Relaxed structures from a DFT study of Al2O3 (R-3c); corundum-type structure, in shear on (01-12) along [01-1-1]

They can include metastable forms, forms that only their symmetry keeps from distorting, and reference structures, such as a clean host or a free molecule. Many lattices were held, and may come from another functional.

The crystal (Al2O3), relaxed in r2SCAN with its shear strain held at 1.4% and its other strains free:
{"group": "C2/c", "cell": {"a": 8.289, "b": 4.755, "c": 5.128, "beta": 122.97}, "sites": [["Al", "8f", 0.1022, 0.2502, 0.5563], ["O", "4e", 0, 0.4437, 0.75], ["O", "8f", 0.1529, 0.0968, 0.2502]]}

The crystal (Al2O3), relaxed in r2SCAN with its shear strain held at 3.5% and its other strains free:
{"group": "C2/c", "cell": {"a": 8.368, "b": 4.753, "c": 5.127, "beta": 123.81}, "sites": [["Al", "8f", 0.1028, 0.2506, 0.5578], ["O", "4e", 0, 0.4438, 0.75], ["O", "8f", 0.1527, 0.0967, 0.2506]]}

The crystal (Al2O3), relaxed in r2SCAN with its shear strain held at 7% and its other strains free:
{"group": "C2/c", "cell": {"a": 8.511, "b": 4.75, "c": 5.124, "beta": 125.13}, "sites": [["Al", "8f", 0.1039, 0.2511, 0.5603], ["O", "4e", 0, 0.4441, 0.75], ["O", "8f", 0.1523, 0.0964, 0.2514]]}

The crystal (Al2O3), relaxed in r2SCAN with its shear strain held at 10.5% and its other strains free:
{"group": "C2/c", "cell": {"a": 8.64, "b": 4.747, "c": 5.115, "beta": 126.16}, "sites": [["Al", "8f", 0.1052, 0.2482, 0.6474], ["O", "4e", 0, 0.0554, 0.25], ["O", "8f", 0.1522, 0.4041, 0.0518]]}

The crystal (Al2O3), relaxed in r2SCAN with its shear strain held at 14% and its other strains free:
{"group": "C2/c", "cell": {"a": 8.509, "b": 4.745, "c": 5.105, "beta": 124.69}, "sites": [["Al", "8f", 0.1065, 0.2524, 0.1472], ["O", "4e", 0, 0.4453, 0.75], ["O", "8f", 0.1522, 0.0952, 0.5503]]}

The crystal (Al2O3), relaxed in r2SCAN with its shear strain held at 17.5% and its other strains free:
{"group": "C2/c", "cell": {"a": 8.388, "b": 4.742, "c": 5.089, "beta": 123.1}, "sites": [["Al", "8f", 0.108, 0.2531, 0.1472], ["O", "4e", 0, 0.4461, 0.75], ["O", "8f", 0.1523, 0.0944, 0.549]]}

The crystal (Al2O3), relaxed in r2SCAN with its shear strain held at 21% and its other strains free:
{"group": "C2/c", "cell": {"a": 8.282, "b": 4.736, "c": 5.071, "beta": 121.41}, "sites": [["Al", "8f", 0.1099, 0.2539, 0.6476], ["O", "4e", 0, 0.4469, 0.25], ["O", "8f", 0.1525, 0.093, 0.0475]]}

The crystal (Al2O3), relaxed in r2SCAN with its shear strain held at 28% and its other strains free:
{"group": "C2/c", "cell": {"a": 8.283, "b": 4.667, "c": 4.994, "beta": 116.86}, "sites": [["Al", "8f", 0.1217, 0.263, 0.1612], ["O", "4e", 0, 0.4496, 0.75], ["O", "8f", 0.1579, 0.0764, 0.5375]]}

The crystal (Al2O3), relaxed in r2SCAN with its shear strain held at 24.5% and its other strains free:
{"group": "C2/c", "cell": {"a": 8.215, "b": 4.72, "c": 5.04, "beta": 119.45}, "sites": [["Al", "8f", 0.1131, 0.2559, 0.1506], ["O", "4e", 0, 0.4477, 0.75], ["O", "8f", 0.1534, 0.089, 0.5437]]}

The crystal (Al2O3), relaxed in PBEsol with its shear strain held at 1.4% and its other strains free:
{"group": "C2/c", "cell": {"a": 8.323, "b": 4.775, "c": 5.141, "beta": 123.01}, "sites": [["Al", "8f", 0.1025, 0.2502, 0.5572], ["O", "4e", 0, 0.4442, 0.75], ["O", "8f", 0.1527, 0.0971, 0.2502]]}

The crystal (Al2O3), relaxed in PBEsol with its shear strain held at 3.5% and its other strains free:
{"group": "C2/c", "cell": {"a": 8.403, "b": 4.773, "c": 5.142, "beta": 123.85}, "sites": [["Al", "8f", 0.1031, 0.2506, 0.5587], ["O", "4e", 0, 0.4441, 0.75], ["O", "8f", 0.1524, 0.097, 0.2507]]}

The crystal (Al2O3), relaxed in PBEsol with its shear strain held at 7% and its other strains free:
{"group": "C2/c", "cell": {"a": 8.546, "b": 4.77, "c": 5.137, "beta": 125.16}, "sites": [["Al", "8f", 0.1043, 0.2511, 0.5613], ["O", "4e", 0, 0.4443, 0.75], ["O", "8f", 0.1521, 0.0967, 0.2517]]}

The crystal (Al2O3), relaxed in PBEsol with its shear strain held at 10.5% and its other strains free:
{"group": "C2/c", "cell": {"a": 8.662, "b": 4.767, "c": 5.128, "beta": 126.06}, "sites": [["Al", "8f", 0.1056, 0.2518, 0.1472], ["O", "4e", 0, 0.4446, 0.75], ["O", "8f", 0.1519, 0.0964, 0.551]]}

The crystal (Al2O3), relaxed in PBEsol with its shear strain held at 14% and its other strains free:
{"group": "C2/c", "cell": {"a": 8.527, "b": 4.765, "c": 5.115, "beta": 124.57}, "sites": [["Al", "8f", 0.107, 0.2524, 0.147], ["O", "4e", 0, 0.4451, 0.75], ["O", "8f", 0.1519, 0.0957, 0.5496]]}

The crystal (Al2O3), relaxed in PBEsol with its shear strain held at 17.5% and its other strains free:
{"group": "C2/c", "cell": {"a": 8.407, "b": 4.761, "c": 5.099, "beta": 122.98}, "sites": [["Al", "8f", 0.1087, 0.2531, 0.147], ["O", "4e", 0, 0.4457, 0.75], ["O", "8f", 0.1519, 0.0951, 0.5482]]}

The crystal (Al2O3), relaxed in PBEsol with its shear strain held at 21% and its other strains free:
{"group": "C2/c", "cell": {"a": 8.302, "b": 4.756, "c": 5.079, "beta": 121.27}, "sites": [["Al", "8f", 0.1107, 0.2542, 0.1475], ["O", "4e", 0, 0.4464, 0.75], ["O", "8f", 0.1522, 0.0935, 0.5463]]}

The crystal (Al2O3), relaxed in PBEsol with its shear strain held at 24.5% and its other strains free:
{"group": "C2/c", "cell": {"a": 8.222, "b": 4.745, "c": 5.049, "beta": 119.36}, "sites": [["Al", "8f", 0.1135, 0.256, 0.1495], ["O", "4e", 0, 0.4471, 0.75], ["O", "8f", 0.1532, 0.0895, 0.5428]]}

The crystal (Al2O3), relaxed in PBEsol with its shear strain held at 28% and its other strains free:
{"group": "C2/c", "cell": {"a": 8.244, "b": 4.703, "c": 5.005, "beta": 116.95}, "sites": [["Al", "8f", 0.1204, 0.2619, 0.1573], ["O", "4e", 0, 0.4479, 0.75], ["O", "8f", 0.1566, 0.0791, 0.5361]]}

The crystal (Al2O3), relaxed in PBEsol with its shear strain held at 25.83% and its other strains free:
{"group": "C2/c", "cell": {"a": 8.212, "b": 4.734, "c": 5.035, "beta": 118.53}, "sites": [["Al", "8f", 0.1154, 0.2573, 0.1515], ["O", "4e", 0, 0.4474, 0.75], ["O", "8f", 0.1539, 0.0871, 0.5409]]}

The crystal (Al2O3), relaxed in RPBE with its shear strain held at 1.4% and its other strains free:
{"group": "C2/c", "cell": {"a": 8.432, "b": 4.837, "c": 5.219, "beta": 122.97}, "sites": [["Al", "8f", 0.1025, 0.2498, 0.5572], ["O", "4e", 0, 0.0562, 0.75], ["O", "8f", 0.153, 0.4033, 0.2501]]}

The crystal (Al2O3), relaxed in RPBE with its shear strain held at 3.5% and its other strains free:
{"group": "C2/c", "cell": {"a": 8.513, "b": 4.835, "c": 5.221, "beta": 123.83}, "sites": [["Al", "8f", 0.103, 0.2506, 0.5585], ["O", "4e", 0, 0.4441, 0.75], ["O", "8f", 0.1527, 0.0966, 0.2503]]}

The crystal (Al2O3), relaxed in RPBE with its shear strain held at 7% and its other strains free:
{"group": "C2/c", "cell": {"a": 8.657, "b": 4.831, "c": 5.221, "beta": 125.17}, "sites": [["Al", "8f", 0.1041, 0.2512, 0.061], ["O", "4e", 0, 0.4447, 0.25], ["O", "8f", 0.1525, 0.0962, 0.7508]]}

The crystal (Al2O3), relaxed in RPBE with its shear strain held at 10.5% and its other strains free:
{"group": "C2/c", "cell": {"a": 8.797, "b": 4.826, "c": 5.215, "beta": 126.24}, "sites": [["Al", "8f", 0.1054, 0.2481, 0.6472], ["O", "4e", 0, 0.0545, 0.25], ["O", "8f", 0.1524, 0.4045, 0.0529]]}

The crystal (Al2O3), relaxed in RPBE with its shear strain held at 14% and its other strains free:
{"group": "C2/c", "cell": {"a": 8.669, "b": 4.821, "c": 5.204, "beta": 124.74}, "sites": [["Al", "8f", 0.1068, 0.2525, 0.1473], ["O", "4e", 0, 0.4465, 0.75], ["O", "8f", 0.1524, 0.0949, 0.5518]]}

The crystal (Al2O3), relaxed in RPBE with its shear strain held at 17.5% and its other strains free:
{"group": "C2/c", "cell": {"a": 8.551, "b": 4.815, "c": 5.189, "beta": 123.15}, "sites": [["Al", "8f", 0.1084, 0.2533, 0.1477], ["O", "4e", 0, 0.4477, 0.75], ["O", "8f", 0.1526, 0.0937, 0.5506]]}

The crystal (Al2O3), relaxed in RPBE with its shear strain held at 21% and its other strains free:
{"group": "C2/c", "cell": {"a": 8.453, "b": 4.804, "c": 5.169, "beta": 121.41}, "sites": [["Al", "8f", 0.1106, 0.2544, 0.1489], ["O", "4e", 0, 0.449, 0.75], ["O", "8f", 0.1531, 0.0916, 0.549]]}

The crystal (Al2O3), relaxed in RPBE with its shear strain held at 25.38% and its other strains free:
{"group": "C2/c", "cell": {"a": 8.439, "b": 4.763, "c": 5.122, "beta": 118.61}, "sites": [["Al", "8f", 0.1174, 0.2588, 0.1571], ["O", "4e", 0, 0.4511, 0.75], ["O", "8f", 0.1558, 0.083, 0.5437]]}

The crystal (Al2O3), relaxed in RPBE with its shear strain held at 24.5% and its other strains free:
{"group": "C2/c", "cell": {"a": 8.425, "b": 4.776, "c": 5.135, "beta": 119.27}, "sites": [["Al", "8f", 0.1154, 0.2575, 0.1544], ["O", "4e", 0, 0.4506, 0.75], ["O", "8f", 0.1549, 0.0857, 0.5454]]}
